Relaxed structures: Pmmn Cu3Sn(021) on F-43m SiC(110)

2 cells of Cu3Sn(021) on 7 of SiC(110), with [100] along [001]; the film is strained by +1.6% and −1.8% in the plane and +0.4% along its normal. The learned potential PET-MAD placed the film on the substrate, for up to three pairs of terminations. DFT then relaxed up to 6 Å on each side of the interface, with the rest of the substrate held and the rest of the film rigid, and the same atoms of each slab alone.

The interface (84 C, 60 Cu, 84 Si and 20 Sn atoms), relaxed in r2SCAN+rVV10:
248
Lattice="0 4.3503 0 -21.5331 0 0 0 0 43.2" pbc="T T F"
C -18.459 1.129 7.141
C -15.383 1.129 7.141
C -12.307 1.129 7.141
C -9.231 1.129 7.141
C -6.155 1.129 7.141
C -3.079 1.129 7.141
C -0.002 1.129 7.141
Si -19.999 1.952 7.378
Si -16.923 1.952 7.378
Si -13.846 1.952 7.378
Si -10.77 1.952 7.378
Si -7.694 1.952 7.378
Si -4.618 1.952 7.378
Si -1.542 1.952 7.378
Si -18.458 0.003 8.61
Si -15.382 0.003 8.61
Si -12.306 0.003 8.61
Si -9.23 0.003 8.61
Si -6.154 0.003 8.61
Si -3.077 0.003 8.61
Si -0.001 0.003 8.61
C -19.997 3.291 8.648
C -16.921 3.291 8.648
C -13.845 3.291 8.648
C -10.768 3.291 8.648
C -7.692 3.291 8.648
C -4.616 3.291 8.648
C -1.54 3.291 8.648
C -18.459 1.085 10.192
C -15.382 1.085 10.192
C -12.306 1.085 10.192
C -9.23 1.085 10.192
C -6.154 1.085 10.192
C -3.078 1.085 10.192
C -0.002 1.085 10.192
Si -19.996 2.173 10.218
Si -16.92 2.173 10.218
Si -13.844 2.173 10.218
Si -10.768 2.173 10.218
Si -7.692 2.173 10.218
Si -4.616 2.173 10.218
Si -1.539 2.173 10.218
Si -18.458 0.003 11.733
Si -15.382 0.003 11.733
Si -12.306 0.003 11.733
Si -9.229 0.003 11.733
Si -6.153 0.003 11.733
Si -3.077 0.003 11.733
Si -0.001 0.003 11.733
C -19.997 3.267 11.737
C -16.921 3.267 11.737
C -13.844 3.267 11.737
C -10.768 3.267 11.737
C -7.692 3.267 11.737
C -4.616 3.267 11.737
C -1.54 3.267 11.737
C -18.457 1.088 13.271
C -15.381 1.088 13.271
C -12.305 1.088 13.271
C -9.229 1.088 13.271
C -6.152 1.088 13.271
C -3.076 1.088 13.271
C 0 1.088 13.271
Si -19.995 2.175 13.271
Si -16.919 2.175 13.271
Si -13.843 2.175 13.271
Si -10.767 2.175 13.271
Si -7.69 2.175 13.271
Si -4.614 2.175 13.271
Si -1.538 2.175 13.271
Si -18.457 0 14.809
Si -15.381 0 14.809
Si -12.305 0 14.809
Si -9.229 0 14.809
Si -6.152 0 14.809
Si -3.076 0 14.809
Si 0 0 14.809
C -19.995 3.263 14.809
C -16.919 3.263 14.809
C -13.843 3.263 14.809
C -10.767 3.263 14.809
C -7.69 3.263 14.809
C -4.614 3.263 14.809
C -1.538 3.263 14.809
C -18.457 1.088 16.348
C -15.381 1.088 16.348
C -12.305 1.088 16.348
C -9.229 1.088 16.348
C -6.152 1.088 16.348
C -3.076 1.088 16.348
C 0 1.088 16.348
Si -19.995 2.175 16.348
Si -16.919 2.175 16.348
Si -13.843 2.175 16.348
Si -10.767 2.175 16.348
Si -7.69 2.175 16.348
Si -4.614 2.175 16.348
Si -1.538 2.175 16.348
Si -18.457 0 17.886
Si -15.381 0 17.886
Si -12.305 0 17.886
Si -9.229 0 17.886
Si -6.152 0 17.886
Si -3.076 0 17.886
Si 0 0 17.886
C -19.995 3.263 17.886
C -16.919 3.263 17.886
C -13.843 3.263 17.886
C -10.767 3.263 17.886
C -7.69 3.263 17.886
C -4.614 3.263 17.886
C -1.538 3.263 17.886
C -18.458 1.091 19.424
C -15.382 1.094 19.427
C -12.306 1.097 19.418
C -9.228 1.091 19.423
C -6.152 1.082 19.433
C -3.076 1.08 19.427
C -0.001 1.082 19.437
Si -19.996 2.174 19.421
Si -16.917 2.181 19.427
Si -13.847 2.184 19.423
Si -10.768 2.18 19.42
Si -7.69 2.174 19.42
Si -4.616 2.168 19.424
Si -1.535 2.169 19.426
C -13.846 3.277 20.949
C -10.77 3.275 20.947
Si -18.451 0.002 20.959
Si -15.381 0.014 20.976
Si -12.311 0.01 20.95
Si -9.233 0.001 20.956
C -4.618 3.245 20.968
C -1.534 3.243 20.973
C -19.996 3.262 20.955
C -16.917 3.276 20.958
C -7.692 3.261 20.954
Si -6.155 4.337 20.974
Si -3.075 4.324 20.954
Si 0 4.337 20.982
C -18.445 1.123 22.487
C -15.385 1.123 22.517
C -12.312 1.127 22.485
C -9.238 1.119 22.49
C -6.164 1.071 22.531
C -3.076 1.072 22.488
Si -4.625 2.14 22.504
Si -1.527 2.148 22.52
Si -19.99 2.167 22.484
Si -16.906 2.203 22.513
Si -13.858 2.198 22.5
Si -10.775 2.194 22.492
Si -7.695 2.174 22.489
C -21.523 1.067 22.552
Si -12.318 4.283 23.914
C -4.622 3.209 24.025
C -19.938 3.285 23.967
C -16.904 3.324 24
C -13.855 3.316 23.965
C -10.786 3.298 23.982
C -7.738 3.302 23.977
Si -18.42 4.346 23.971
Si -9.279 4.34 23.978
Si -3.073 4.275 23.973
C -1.541 3.214 24.054
Si -21.523 4.282 24.107
Si -15.373 4.349 24.051
Si -6.155 4.317 24.105
Cu -3.146 1.995 25.372
Cu -5.59 1.976 25.581
Cu -14.041 2.407 25.72
Sn -19.375 2.174 25.795
Sn -8.291 2.225 25.84
Cu -0.705 2.271 25.786
Cu -16.634 2.366 25.755
Cu -11.014 2.429 25.788
Cu -4.449 4.198 26.035
Cu -17.874 0.161 26.486
Cu -9.725 0.197 26.514
Cu -15.319 0.327 26.487
Cu -20.976 0.225 26.55
Sn -12.515 0.354 26.564
Cu -6.786 0.167 26.699
Sn -1.977 0.13 26.782
Sn -4.401 2.366 28.033
Cu -20.811 2.451 27.994
Cu -9.907 2.462 28.04
Cu -17.915 2.46 28.123
Sn -15.2 2.497 28.107
Cu -12.465 2.531 28.132
Cu -7.039 2.434 28.186
Cu -1.767 2.355 28.331
Cu -16.635 0.302 28.839
Sn -19.315 0.277 28.868
Cu -11.144 0.312 28.863
Sn -8.423 0.268 28.913
Cu -5.751 0.229 28.983
Cu -0.466 0.24 29.007
Cu -13.737 0.335 28.983
Cu -3.05 0.233 29.129
Cu -5.847 2.433 30.433
Cu -16.63 2.454 30.409
Cu -8.424 2.447 30.52
Cu -19.172 2.453 30.496
Cu -13.839 2.465 30.524
Sn -11.152 2.46 30.508
Cu -3.075 2.443 30.574
Sn -0.352 2.435 30.57
Cu -20.461 0.272 31.334
Cu -17.915 0.27 31.27
Sn -15.216 0.276 31.304
Cu -12.523 0.271 31.286
Cu -9.694 0.272 31.334
Cu -7.148 0.27 31.27
Sn -4.449 0.276 31.304
Cu -1.756 0.271 31.286
Cu -20.509 2.446 32.862
Sn -17.838 2.445 32.877
Cu -12.629 2.445 32.865
Cu -9.742 2.446 32.862
Sn -7.072 2.445 32.877
Cu -1.862 2.445 32.865
Cu -15.114 2.447 32.987
Cu -4.347 2.447 32.987
Cu -19.184 0.269 33.576
Cu -13.863 0.27 33.592
Sn -11.143 0.271 33.573
Cu -8.418 0.269 33.576
Cu -3.096 0.27 33.592
Sn -0.377 0.271 33.573
Cu -16.501 0.269 33.662
Cu -5.734 0.269 33.662
Cu -19.289 2.446 35.199
Cu -16.504 2.447 35.226
Cu -11.057 2.447 35.249
Cu -8.522 2.446 35.199
Cu -5.737 2.447 35.226
Cu -0.291 2.447 35.249
Sn -13.802 2.447 35.535
Sn -3.036 2.447 35.535
Cu -15.216 0.272 35.749
Cu -4.45 0.272 35.749
Cu -20.529 0.27 35.766
Cu -12.39 0.272 35.832
Cu -9.763 0.27 35.766
Cu -1.623 0.272 35.832
Sn -17.895 0.274 36.112
Sn -7.129 0.274 36.112

The strained slab of Pmmn Cu3Sn(021) alone (60 Cu and 20 Sn atoms), relaxed in r2SCAN+rVV10:
80
Lattice="0 4.3503 0 -21.5331 0 0 0 0 24" pbc="T T F"
Sn -19.232 2.454 6.823
Sn -8.466 2.454 6.823
Cu -16.592 2.453 7.146
Cu -13.983 2.454 7.068
Cu -5.825 2.453 7.146
Cu -3.216 2.454 7.068
Cu -11.163 2.454 7.156
Cu -0.396 2.454 7.156
Sn -12.57 0.279 7.379
Sn -1.804 0.279 7.379
Cu -20.647 0.279 7.659
Cu -17.829 0.278 7.713
Cu -15.297 0.279 7.668
Cu -9.881 0.279 7.659
Cu -7.062 0.278 7.713
Cu -4.53 0.279 7.668
Cu -20.652 2.455 9.238
Cu -9.885 2.455 9.238
Cu -17.946 2.455 9.339
Sn -15.215 2.455 9.334
Cu -12.521 2.454 9.316
Cu -7.179 2.455 9.339
Sn -4.449 2.455 9.334
Cu -1.754 2.454 9.316
Cu -11.262 0.279 9.917
Cu -0.496 0.279 9.917
Sn -19.298 0.28 9.992
Cu -16.62 0.28 10.027
Cu -13.746 0.279 10.044
Sn -8.531 0.28 9.992
Cu -5.854 0.28 10.027
Cu -2.979 0.279 10.044
Cu -16.687 2.458 11.553
Sn -11.185 2.455 11.612
Cu -5.92 2.458 11.553
Sn -0.418 2.455 11.612
Cu -19.247 2.456 11.671
Cu -13.855 2.459 11.68
Cu -8.48 2.456 11.671
Cu -3.089 2.459 11.68
Cu -20.495 0.281 12.418
Cu -17.949 0.279 12.354
Sn -15.251 0.285 12.388
Cu -12.557 0.28 12.37
Cu -9.729 0.281 12.418
Cu -7.183 0.279 12.354
Sn -4.484 0.285 12.388
Cu -1.791 0.28 12.37
Cu -20.543 2.456 13.946
Cu -12.663 2.455 13.949
Cu -9.777 2.456 13.946
Cu -1.897 2.455 13.949
Sn -17.873 2.454 13.96
Sn -7.106 2.454 13.96
Cu -15.148 2.456 14.071
Cu -4.382 2.456 14.071
Cu -19.219 0.278 14.66
Cu -16.535 0.279 14.746
Cu -13.897 0.279 14.675
Sn -11.178 0.281 14.657
Cu -8.452 0.278 14.66
Cu -5.769 0.279 14.746
Cu -3.131 0.279 14.675
Sn -0.411 0.281 14.657
Cu -19.323 2.455 16.283
Cu -16.539 2.456 16.31
Cu -11.092 2.456 16.333
Cu -8.557 2.455 16.283
Cu -5.772 2.456 16.31
Cu -0.325 2.456 16.333
Sn -13.837 2.457 16.619
Sn -3.07 2.457 16.619
Cu -20.564 0.279 16.849
Cu -15.251 0.282 16.833
Cu -9.797 0.279 16.849
Cu -4.484 0.282 16.833
Cu -12.424 0.281 16.916
Cu -1.658 0.281 16.916
Sn -17.93 0.283 17.196
Sn -7.163 0.283 17.196
